Relaxed point defects in SSe3Be4 (Pmn21)

Each is one defect in a periodic cell, named by the atoms that it adds and removes. Nearby atoms may have rearranged, and its site needn't be the most stable one. Unless it was free, the lattice is the bulk crystal's, which may come from another functional.

Be in place of one Se atom (Be33S8Se23, charge -4), loosely relaxed in r2SCAN:
64
Lattice="7.1751 6.2138 -5.9172 7.1751 -6.2138 -5.9172 -7.1751 6.2138 -5.9172" pbc="T T T"
Be 7.161 5.185 -15.668
Se 5.373 4.152 -14.816
Se 8.98 4.162 -14.82
Be 10.795 1.069 -12.68
Be 3.435 1.158 -12.694
Be 3.615 7.266 -12.676
Be 7.167 0.962 -12.566
Be 1.728 3.961 -12.582
Be 5.432 4.17 -12.561
Be 8.913 4.186 -12.574
Be 1.74 10.446 -12.549
Se 5.397 2.055 -11.86
Se 8.978 2.066 -11.852
Se 3.599 5.227 -11.857
S 7.185 5.165 -11.871
Se 1.795 8.289 -11.866
Be 1.812 2.061 -11.845
Be 1.873 2.03 -9.839
Be 0.034 5.155 -9.751
Be 7.213 -1.044 -9.732
Be 7.159 5.199 -9.733
Be 3.614 -0.919 -9.634
Be 10.735 -0.937 -9.612
Be -1.819 2.032 -9.641
Be 5.288 2.035 -9.643
Be 9.037 2.065 -9.6
Be 3.571 5.27 -9.636
Be -1.881 8.224 -9.616
Be 1.86 8.258 -9.621
Se 5.393 -2.057 -8.894
Se 8.975 -1.979 -8.929
Se 0.009 1.009 -8.904
S 3.591 1.045 -8.901
Se 7.167 1.04 -8.898
S 10.778 1.076 -8.902
Se -1.768 4.138 -8.904
Se 1.806 4.149 -8.909
Se 5.366 4.142 -8.908
Se 8.983 4.183 -8.892
S -3.49 7.212 -8.902
Se 0.023 7.236 -8.901
S 3.576 7.279 -8.906
Be 8.956 -4.125 -7.777
Be 3.535 1.084 -6.795
Be 7.373 -5.148 -6.669
Be 0.056 0.979 -6.684
Be 1.738 4.127 -6.687
Be -1.735 4.185 -6.654
Be 5.465 4.185 -6.657
Be 5.474 -2.045 -6.639
Be 7.159 0.945 -6.646
Se -1.771 2.075 -5.95
Se 1.793 2.069 -5.96
S 0.005 5.181 -5.954
Se 5.394 -4.154 -5.943
Se 3.592 -1.011 -5.948
S 7.178 -1.018 -5.941
Se 5.373 2.072 -5.947
Se -3.56 5.211 -5.934
Se 3.601 5.216 -5.947
S 7.166 5.162 -5.941
Be 3.63 -0.902 -3.695
Be -1.838 2.023 -3.705
Se -0.072 0.987 -3.012

Be in place of one Se atom (Be33S8Se23, charge +3, atomic moments summing to 0.4 μB), loosely relaxed in r2SCAN:
64
Lattice="7.1751 6.2138 -5.9172 7.1751 -6.2138 -5.9172 -7.1751 6.2138 -5.9172" pbc="T T T"
Be 7.161 5.154 -15.646
Se 5.357 4.152 -14.824
Se 8.943 4.15 -14.823
Be 10.736 1.061 -12.664
Be 1.659 4.541 -12.692
Be 3.578 7.435 -12.737
Be 7.293 0.865 -12.6
Be 5.479 4.206 -12.645
Be 8.886 4.169 -12.597
Be 1.68 10.36 -12.619
S 7.154 5.172 -11.887
Se 5.299 2.082 -11.825
Se 8.944 2.068 -11.842
Se 3.553 5.164 -11.815
Se 1.767 8.265 -11.849
Be 3.653 3.214 -10.677
Be 7.161 5.135 -9.783
Be 7.142 -1.075 -9.722
Be -0.054 5.162 -9.71
Be 3.558 -0.978 -9.601
Be 10.748 -0.954 -9.604
Be -1.85 2.036 -9.607
Be 9.029 2.035 -9.616
Be -1.863 8.253 -9.612
Be 1.826 8.269 -9.61
Be 5.364 1.918 -9.513
Be 1.908 2.053 -9.45
Be 3.52 5.369 -9.516
Se 0.036 1.026 -8.964
Se 5.356 -2.068 -8.907
Se 8.949 -2.09 -8.871
Se 7.201 0.977 -8.876
S 10.761 1.04 -8.895
Se -1.826 4.141 -8.893
Se 5.309 4.112 -8.941
Se 8.93 4.137 -8.913
Se 1.77 4.172 -8.866
Se -0.02 7.219 -8.879
S 3.566 7.305 -8.875
S 3.598 1.01 -8.849
Be -3.329 7.042 -6.917
Be 5.402 -2.043 -6.693
Be -0.002 0.953 -6.69
Be 3.564 1.023 -6.696
Be -1.76 4.169 -6.668
Be 7.148 0.955 -6.643
Be 5.355 4.112 -6.619
Be 1.714 4.157 -6.584
S 7.121 5.109 -5.956
Se 5.395 -4.142 -5.925
S 7.124 -1.055 -5.916
Se 3.56 -1.045 -5.937
Se 1.766 2.046 -5.9
Se 5.361 2.032 -5.919
Se -1.798 2.058 -5.945
Se -3.665 5.199 -5.925
S -0.035 5.153 -5.926
Se 3.556 5.206 -5.922
Be 3.556 -0.994 -3.718
Be 1.828 2.006 -3.66
Be -1.883 2.054 -3.713
Se -0.043 0.976 -2.984
S 3.576 1.02 -2.995
Be -0.414 0.692 -0.89

Be in place of one Se atom (Be33S8Se23, charge -1, atomic moments summing to 0.5 μB), relaxed in r2SCAN:
64
Lattice="7.1751 6.2138 -5.9172 7.1751 -6.2138 -5.9172 -7.1751 6.2138 -5.9172" pbc="T T T"
Be 7.186 5.181 -15.631
Se 5.378 4.165 -14.786
Se 8.972 4.155 -14.798
S 3.61 7.276 -14.804
Be 3.609 7.275 -12.669
Be 10.857 1.083 -12.643
Be 8.907 4.158 -12.561
Be 7.081 0.973 -12.531
Be 5.404 4.145 -12.537
Be 1.73 4.205 -12.453
Be 1.738 10.307 -12.541
Se 5.186 2.039 -11.854
S 7.172 5.138 -11.853
Se 8.965 2.057 -11.83
S -0.012 5.213 -11.819
Se 3.598 5.244 -11.821
Se 1.791 8.229 -11.819
S 0.034 11.318 -11.849
Be 1.767 2.201 -11.71
Be 7.182 -1.045 -9.689
Be 7.173 5.137 -9.735
Be 0.002 5.184 -9.695
Be 3.576 -0.919 -9.593
Be 10.757 -0.94 -9.578
Be -1.806 2.04 -9.632
Be 5.269 2.043 -9.629
Be 9.032 2.026 -9.596
Be 1.86 2.153 -9.605
Be 3.587 5.293 -9.583
Be -1.88 8.264 -9.581
Be 1.852 8.251 -9.574
Se 5.376 -2.049 -8.871
Se 0.027 1.027 -8.87
Se 7.153 1.029 -8.881
S 3.564 1.066 -8.866
Se 8.971 4.131 -8.882
Se -1.792 4.155 -8.879
Se 5.37 4.156 -8.875
Se -0.029 7.248 -8.856
S 3.605 7.285 -8.859
Se 8.972 -2.054 -8.843
Se 1.798 4.228 -8.816
Be -4.123 7.07 -6.879
Be 3.584 1.052 -6.756
Be 5.479 -2.059 -6.621
Be 0.002 0.937 -6.643
Be 7.154 0.955 -6.634
Be -1.728 4.183 -6.641
Be 1.734 4.234 -6.618
Be 5.444 4.176 -6.639
Se 5.589 -4.169 -5.94
Se 3.587 -1.03 -5.928
Se -1.773 2.077 -5.919
Se 1.788 2.086 -5.936
Se 5.369 2.071 -5.909
Se -3.611 5.145 -5.918
S -0.018 5.194 -5.899
Se 3.612 5.234 -5.897
Be 3.582 -0.965 -3.701
Be -1.849 2.052 -3.675
Be 1.845 2.054 -3.711
Se 0.014 0.984 -3.022
S 3.547 1.02 -3.013
Be 0.524 0.752 -0.875

Be in place of one Se atom (Be33S8Se23, charge -3, atomic moments summing to 0.5 μB), relaxed in r2SCAN:
64
Lattice="7.1751 6.2138 -5.9172 7.1751 -6.2138 -5.9172 -7.1751 6.2138 -5.9172" pbc="T T T"
Be 7.169 5.179 -15.648
Se 5.373 4.16 -14.809
Se 8.98 4.161 -14.811
Be 3.38 1.008 -12.704
Be 10.815 1.074 -12.679
Be 3.618 7.264 -12.681
Be 7.144 0.962 -12.572
Be 1.713 4.07 -12.619
Be 5.427 4.167 -12.556
Be 8.914 4.185 -12.564
Be 1.745 10.389 -12.552
Se 5.334 2.048 -11.864
Be 1.833 2.141 -11.868
Se 8.973 2.065 -11.851
Se 3.587 5.219 -11.868
S 7.183 5.165 -11.856
Se 1.797 8.266 -11.857
Be 1.849 2.038 -9.827
Be 0.034 5.162 -9.75
Be 7.199 -1.029 -9.742
Be 7.187 5.201 -9.719
Be 3.605 -0.917 -9.618
Be 10.756 -0.918 -9.627
Be -1.815 2.043 -9.638
Be 5.279 2.048 -9.643
Be 9.036 2.054 -9.607
Be 3.569 5.273 -9.638
Be -1.887 8.246 -9.606
Be 1.862 8.257 -9.61
Se 8.98 -1.954 -8.95
Se 5.394 -2.047 -8.89
Se 0.012 1.012 -8.905
Se 7.156 1.049 -8.907
S 3.578 1.054 -8.909
S 10.786 1.082 -8.905
Se -1.773 4.153 -8.903
Se 1.805 4.161 -8.908
Se 5.374 4.164 -8.907
Se 8.985 4.168 -8.89
S -3.53 7.234 -8.883
Se 0.009 7.242 -8.902
S 3.591 7.279 -8.901
Be 8.967 -4.105 -7.909
Be 3.529 1.089 -6.796
Be 0.062 0.977 -6.678
Be 7.155 0.95 -6.655
Be 1.738 4.125 -6.687
Be -1.72 4.173 -6.657
Be 5.454 4.18 -6.659
Be 7.44 -5.281 -6.642
Be 5.47 -2.043 -6.636
S 7.175 -1.015 -5.951
Se 1.792 2.067 -5.951
S 0.004 5.184 -5.955
Se 3.604 5.223 -5.955
Se 5.456 -4.159 -5.941
Se 3.591 -1.007 -5.936
Se -1.763 2.067 -5.939
Se 5.369 2.071 -5.942
S 7.187 5.131 -5.931
Se -3.569 5.162 -5.926
Be 3.608 -0.904 -3.686
Be -1.83 2.045 -3.687
Se -0.034 1.01 -2.964

One interstitial Be atom (Be81S20Se60, charge +2), loosely relaxed in r2SCAN:
161
Lattice="-14.3502 0 0 -7.1751 -6.2138 11.8345 -7.1751 12.4277 5.9172" pbc="T T T"
Be -14.346 -1.056 2.127
Be -7.18 -1.056 2.127
Be -10.763 -0.95 2.241
Be -3.588 -0.948 2.247
Be -16.208 2.036 2.236
Be -12.494 2.02 2.236
Be -9.032 2.02 2.235
Be -5.319 2.036 2.235
Se -14.349 1.01 2.951
S -10.763 1.048 2.952
Se -7.177 1.01 2.952
S -3.588 1.047 2.952
Se -12.571 4.143 2.965
Se -8.953 4.142 2.966
Se -16.152 4.156 2.954
Se -5.373 4.155 2.954
Be -17.938 1.055 5.076
Be -10.763 1.057 5.083
Be -17.938 7.272 5.086
Be -16.074 -2.042 5.191
Be -12.618 -2.029 5.193
Be -8.908 -2.029 5.193
Be -5.452 -2.042 5.192
Be -14.344 0.945 5.189
Be -7.181 0.945 5.189
Be -16.085 4.184 5.191
Be -12.635 4.17 5.216
Be -8.89 4.17 5.216
Be -5.44 4.184 5.191
Be -14.368 7.158 5.22
Be -7.158 7.158 5.22
Be -19.792 10.4 5.193
Be -16.084 10.4 5.194
Be -12.62 10.412 5.218
Be -8.905 10.412 5.217
Be -10.763 7.273 5.34
Se -17.938 -1.019 5.892
S -14.351 -1.043 5.911
Se -10.763 -1.003 5.913
S -7.175 -1.043 5.912
Se -16.131 2.069 5.893
Se -12.56 2.063 5.918
Se -8.965 2.063 5.918
Se -5.394 2.069 5.893
Se -17.938 5.207 5.917
S -14.354 5.17 5.92
Se -10.763 5.178 5.939
S -7.171 5.17 5.919
Se -19.732 8.286 5.914
Se -16.145 8.286 5.914
Se -12.587 8.291 5.937
Se -8.939 8.292 5.937
Se -17.938 11.425 5.917
S -14.354 11.39 5.914
Se -10.762 11.425 5.92
S -7.171 11.39 5.915
Be -14.34 -1.059 8.031
Be -7.186 -1.059 8.031
Be -14.342 5.173 8.049
Be -7.182 5.173 8.049
Be -16.204 -4.186 8.148
Be -12.493 -4.172 8.146
Be -9.033 -4.172 8.147
Be -5.321 -4.186 8.149
Be -17.938 -0.992 8.107
Be -10.763 -0.946 8.147
Be -19.71 2.062 8.108
Be -16.165 2.062 8.108
Be -12.482 2.045 8.153
Be -9.043 2.045 8.152
Be -17.938 5.284 8.151
Be -10.763 5.268 8.191
Be -19.669 8.259 8.154
Be -16.207 8.259 8.154
Be -12.5 8.258 8.19
Be -9.026 8.258 8.19
S -17.937 1.048 8.728
Se -19.731 -2.062 8.867
Se -16.144 -2.062 8.868
Se -12.548 -2.062 8.873
Se -8.977 -2.062 8.873
Se -14.344 1.01 8.869
S -10.762 1.046 8.871
Se -7.18 1.011 8.869
Se -19.726 4.158 8.872
Se -16.148 4.158 8.872
Se -12.554 4.154 8.878
Se -8.97 4.154 8.877
Se -21.521 7.229 8.882
Se -14.354 7.229 8.882
S -17.937 7.269 8.87
S -10.762 7.263 8.882
Se -19.726 10.367 8.875
Se -16.149 10.367 8.875
Se -12.556 10.37 8.877
Se -8.97 10.37 8.877
Be -17.938 1.05 10.709
Be -17.938 -5.161 10.985
Be -10.763 -5.155 11.001
Be -10.762 1.051 10.991
Be -17.938 7.305 10.992
Be -10.763 7.27 11.011
Be -14.348 -5.263 11.109
Be -7.178 -5.263 11.109
Be -19.877 -2.062 11.086
Be -15.999 -2.062 11.087
Be -12.592 -2.055 11.104
Be -8.934 -2.055 11.103
Be -21.581 0.891 11.09
Be -14.294 0.892 11.09
Be -23.26 4.179 11.108
Be -12.617 4.179 11.108
Be -19.774 4.261 11.092
Be -16.101 4.26 11.092
Be -21.522 7.17 11.118
Be -14.354 7.17 11.118
Se -12.561 -4.157 11.833
Se -8.965 -4.157 11.833
Se -19.729 -4.143 11.832
Se -16.147 -4.143 11.83
S -21.548 -1.057 11.835
S -14.328 -1.057 11.835
Se -17.938 -0.987 11.818
Se -10.763 -1.004 11.831
Se -23.308 2.062 11.832
Se -19.717 2.052 11.82
Se -16.159 2.052 11.819
Se -12.567 2.062 11.832
S -21.521 5.163 11.831
Se -17.937 5.231 11.839
S -14.354 5.163 11.831
Se -10.763 5.201 11.836
Se -23.312 8.273 11.833
Se -19.737 8.285 11.829
Se -16.139 8.285 11.83
Se -12.563 8.274 11.834
Be -17.939 1.055 12.794
Be -21.541 -1.059 13.964
Be -14.334 -1.06 13.964
Be -21.54 5.173 13.959
Be -14.335 5.173 13.96
Be -10.763 -0.94 14.069
Be -23.398 2.052 14.07
Be -12.478 2.052 14.07
Be -25.112 5.269 14.073
Be -17.938 5.288 14.077
Be -17.937 -1.053 14.168
Be -19.767 2.097 14.165
Be -16.108 2.096 14.165
Se -21.544 1.007 14.8
S -17.938 1.048 14.806
Se -14.33 1.006 14.801
S -25.113 1.052 14.787
Se -23.322 4.156 14.787
Se -19.728 4.177 14.803
Se -16.146 4.177 14.802
Se -12.552 4.156 14.787
Se -21.522 7.229 14.789
Se -14.354 7.229 14.789
S -25.112 7.262 14.779
S -17.938 7.264 14.79

Se in place of one Be atom (Be79S20Se61, charge +2), relaxed in r2SCAN:
160
Lattice="-14.3502 0 0 -7.1751 -6.2138 11.8345 -7.1751 12.4277 5.9172" pbc="T T T"
Be -7.175 -1.057 2.117
Be -10.751 -0.958 2.22
Be -3.599 -0.958 2.22
Be -9.008 2.049 2.226
Be -5.343 2.049 2.226
Be -16.315 2.114 2.193
Be -12.385 2.113 2.192
Se -14.35 1.071 2.719
S -10.747 1.046 2.943
S -3.603 1.046 2.943
Se -16.155 4.188 2.939
Se -12.546 4.187 2.938
Se -7.175 1.008 2.958
Se -8.969 4.157 2.954
Se -5.381 4.157 2.954
Be -18.03 1.015 5.042
Be -10.671 1.015 5.041
Be -16.095 4.333 5.143
Be -12.607 4.333 5.142
Be -17.941 7.303 5.071
Be -10.76 7.302 5.071
Be -16.158 -2.153 5.18
Be -12.543 -2.153 5.18
Be -8.899 -2.049 5.191
Be -5.452 -2.049 5.19
Se -14.35 0.929 5.226
Be -7.175 0.924 5.188
Be -8.894 4.185 5.182
Be -5.457 4.185 5.182
Be -14.35 7.205 5.183
Be -7.176 7.163 5.189
Be -19.786 10.385 5.185
Be -16.077 10.394 5.187
Be -12.624 10.394 5.187
Be -8.914 10.385 5.185
S -7.176 -1.052 5.914
Se -17.929 -1.012 5.916
Se -10.772 -1.013 5.916
Se -8.948 2.068 5.919
Se -5.403 2.067 5.92
Se -17.962 5.23 5.918
S -14.35 5.203 5.909
Se -10.74 5.229 5.918
S -7.176 5.169 5.908
Se -19.74 8.278 5.914
Se -16.142 8.286 5.915
Se -12.558 8.286 5.916
Se -8.962 8.278 5.914
Se -17.937 11.416 5.91
S -14.35 11.38 5.912
Se -10.763 11.415 5.911
S -7.175 11.378 5.908
S -14.35 -1.45 6.021
Se -16.376 2.253 5.957
Se -12.326 2.252 5.957
Be -7.176 -1.053 8.045
Be -7.175 5.154 8.039
Be -21.525 11.28 8.014
Be -14.351 -1.146 8.131
Be -14.35 5.174 8.051
Be -19.669 8.233 8.148
Be -9.032 8.233 8.148
Be -16.212 -4.201 8.166
Be -12.488 -4.201 8.166
Be -9.034 -4.178 8.156
Be -5.317 -4.178 8.157
Be -17.938 -0.952 8.166
Be -10.764 -0.952 8.166
Be -19.678 2.04 8.167
Be -9.024 2.04 8.167
Be -16.231 2.057 8.244
Be -12.47 2.057 8.245
Be -17.944 5.272 8.166
Be -10.757 5.272 8.166
Be -16.207 8.251 8.152
Be -12.495 8.252 8.152
Se -14.35 0.992 8.808
Se -19.726 -2.058 8.87
Se -16.171 -2.087 8.898
Se -12.53 -2.087 8.898
Se -8.975 -2.059 8.87
S -17.944 1.042 8.879
S -10.757 1.042 8.879
Se -7.175 1.012 8.873
Se -19.726 4.15 8.868
Se -16.143 4.165 8.885
Se -12.557 4.166 8.885
Se -8.974 4.15 8.869
Se -21.525 7.217 8.869
Se -14.35 7.228 8.874
S -17.934 7.257 8.871
S -10.766 7.257 8.87
Se -19.719 10.36 8.874
Se -16.148 10.366 8.873
Se -12.552 10.366 8.873
Se -8.981 10.359 8.873
Be -17.925 -5.168 10.996
Be -10.775 -5.168 10.997
Be -17.941 1.056 11.015
Be -10.759 1.057 11.015
Be -17.91 7.234 10.997
Be -10.791 7.234 10.997
Be -14.35 -5.274 11.115
Be -7.175 -5.268 11.104
Be -19.794 -2.016 11.103
Be -16.087 -2.044 11.13
Be -12.615 -2.044 11.13
Be -8.907 -2.015 11.103
Be -14.351 0.939 11.108
Be -21.525 0.958 11.114
Be -23.256 4.171 11.111
Be -19.794 4.171 11.111
Be -16.072 4.172 11.132
Be -12.628 4.172 11.132
Be -21.525 7.133 11.107
Be -14.35 7.163 11.118
Se -16.136 -4.156 11.832
Se -12.564 -4.156 11.832
Se -19.729 -4.141 11.817
Se -8.971 -4.14 11.817
S -21.525 -1.037 11.821
Se -17.938 -1.008 11.834
S -14.351 -1.048 11.821
Se -10.763 -1.007 11.834
Se -23.315 2.064 11.833
Se -19.735 2.063 11.833
Se -16.131 2.053 11.82
Se -12.57 2.053 11.819
S -21.525 5.155 11.829
Se -17.93 5.181 11.833
S -14.35 5.171 11.837
Se -10.77 5.182 11.834
Se -23.34 8.206 11.842
Se -19.71 8.205 11.841
Se -16.139 8.274 11.835
Se -12.561 8.274 11.836
Be -21.526 -1.024 13.933
Be -14.35 -1.047 13.952
Be -21.525 5.156 13.958
Be -14.35 5.161 13.965
Be -17.914 -0.921 14.064
Be -10.787 -0.92 14.064
Be -23.387 2.047 14.068
Be -19.665 2.047 14.068
Be -16.198 2.04 14.065
Be -12.504 2.04 14.065
Be -25.116 5.26 14.073
Be -17.934 5.26 14.073
Se -21.525 1.022 14.782
Se -14.35 1.009 14.788
S -25.12 1.058 14.785
S -17.931 1.058 14.785
Se -16.144 4.149 14.789
Se -12.555 4.149 14.789
Se -23.324 4.154 14.787
Se -19.725 4.155 14.787
Se -21.525 7.22 14.797
Se -14.35 7.228 14.796
S -25.117 7.252 14.793
S -17.933 7.251 14.794

One Be vacancy (Be79S20Se60, charge -2), relaxed in r2SCAN:
159
Lattice="-14.3502 0 0 -7.1751 -6.2138 11.8345 -7.1751 12.4277 5.9172" pbc="T T T"
Be -7.178 -1.052 2.135
Be -14.365 -0.983 2.157
Be -3.582 -0.947 2.249
Be -5.317 2.028 2.245
Be -10.746 -0.889 2.274
Be -16.171 1.99 2.275
Be -9.074 1.996 2.273
Se -14.367 1.019 2.956
S -10.698 1.01 2.985
Se -7.156 1.012 2.957
S -3.603 1.043 2.958
Se -16.142 4.151 2.959
Se -12.55 4.158 2.953
Se -8.982 4.152 2.957
Se -5.377 4.154 2.964
Be -10.744 1.042 5.021
Be -14.365 0.941 5.122
Be -17.935 1.057 5.079
Be -12.619 4.19 5.116
Be -17.942 7.278 5.092
Be -10.76 7.27 5.082
Be -16.076 -2.035 5.183
Be -12.618 -2.028 5.187
Be -8.911 -2.037 5.183
Be -5.447 -2.035 5.186
Be -7.179 0.951 5.189
Be -16.077 4.174 5.187
Be -8.91 4.174 5.187
Be -5.445 4.177 5.199
Be -14.355 7.162 5.193
Be -7.175 7.169 5.205
Be -19.794 10.419 5.215
Be -16.103 10.409 5.206
Be -12.621 10.4 5.2
Be -8.887 10.412 5.205
S -14.353 -1.051 5.912
Se -17.938 -1.013 5.908
Se -10.758 -1.019 5.923
S -7.177 -1.046 5.908
Se -16.144 2.064 5.916
Se -12.559 2.059 5.888
Se -8.959 2.064 5.92
Se -5.386 2.061 5.917
Se -17.94 5.209 5.915
S -14.353 5.174 5.909
Se -10.759 5.208 5.914
S -7.175 5.173 5.914
Se -19.739 8.29 5.916
Se -16.142 8.284 5.915
Se -12.562 8.282 5.916
Se -8.964 8.288 5.914
Se -17.939 11.437 5.925
S -14.354 11.388 5.916
Se -10.762 11.422 5.919
S -7.173 11.402 5.918
Be -14.358 -1.058 8.031
Be -7.17 -1.056 8.037
Be -14.35 5.154 8.024
Be -7.174 5.166 8.041
Be -16.217 -4.177 8.147
Be -9.027 -4.178 8.149
Be -17.944 -0.949 8.148
Be -16.212 2.037 8.142
Be -12.495 2.033 8.105
Be -9.027 2.036 8.145
Be -10.763 5.262 8.141
Be -12.496 -4.176 8.154
Be -5.322 -4.171 8.153
Be -10.759 -0.953 8.151
Be -19.668 2.036 8.153
Be -17.94 5.271 8.152
Be -12.495 8.249 8.151
Be -19.669 8.277 8.16
Be -16.202 8.251 8.155
Be -9.037 8.254 8.154
Se -19.726 -2.056 8.853
Se -16.154 -2.064 8.872
Se -12.556 -2.063 8.875
Se -8.969 -2.064 8.873
S -17.939 1.046 8.873
Se -14.352 1.01 8.869
S -10.763 1.046 8.867
Se -7.173 1.011 8.876
Se -12.553 4.146 8.864
Se -19.728 4.153 8.878
Se -16.151 4.153 8.873
Se -8.969 4.153 8.873
Se -21.524 7.228 8.877
Se -14.348 7.213 8.866
S -17.94 7.26 8.874
S -10.765 7.251 8.865
Se -16.138 10.344 8.87
Se -8.978 10.349 8.871
Se -19.729 10.378 8.876
Se -12.55 10.359 8.867
Be -18.007 -5.115 11.005
Be -10.747 -5.145 11.011
Be -17.94 1.031 11.008
Be -10.762 1.049 10.996
Be -17.939 7.27 11.001
Be -10.766 7.271 10.992
Be -14.37 -5.25 11.125
Be -7.112 -5.22 11.117
Be -19.798 -2.115 11.117
Be -16.099 -2.045 11.127
Be -12.621 -2.036 11.118
Be -8.89 -2.047 11.127
Be -21.523 0.921 11.122
Be -14.354 0.941 11.11
Be -23.259 4.171 11.109
Be -19.796 4.167 11.117
Be -16.082 4.171 11.109
Be -12.619 4.172 11.099
Be -21.526 7.162 11.115
Be -14.35 7.162 11.105
Se -19.737 -4.15 11.848
Se -16.155 -4.154 11.841
Se -12.562 -4.15 11.833
Se -8.955 -4.154 11.84
S -21.518 -1.053 11.839
Se -17.949 -1.017 11.841
S -14.354 -1.048 11.835
Se -10.759 -1.012 11.837
Se -23.314 2.059 11.831
Se -19.738 2.056 11.838
Se -16.141 2.061 11.832
Se -12.562 2.06 11.826
S -21.528 5.165 11.83
Se -17.939 5.201 11.831
S -14.349 5.167 11.817
Se -10.765 5.204 11.822
Se -23.318 8.274 11.824
Se -19.737 8.275 11.831
Se -16.139 8.274 11.826
Se -12.562 8.278 11.82
Be -21.466 -1.068 13.997
Be -14.365 -1.061 13.973
Be -21.531 5.167 13.963
Be -14.349 5.168 13.952
Be -18.003 -0.956 14.111
Be -10.749 -0.952 14.086
Be -23.383 2.049 14.077
Be -19.672 2.04 14.084
Be -16.211 2.048 14.077
Be -12.496 2.046 14.072
Be -25.117 5.279 14.068
Be -17.937 5.273 14.077
Se -21.539 1.035 14.793
Se -14.349 1.018 14.798
S -25.117 1.054 14.795
S -17.93 1.071 14.794
Se -23.33 4.165 14.792
Se -19.73 4.164 14.791
Se -16.145 4.163 14.792
Se -12.552 4.161 14.795
Se -21.53 7.231 14.792
Se -14.354 7.222 14.768
S -25.114 7.262 14.768
S -17.938 7.265 14.789
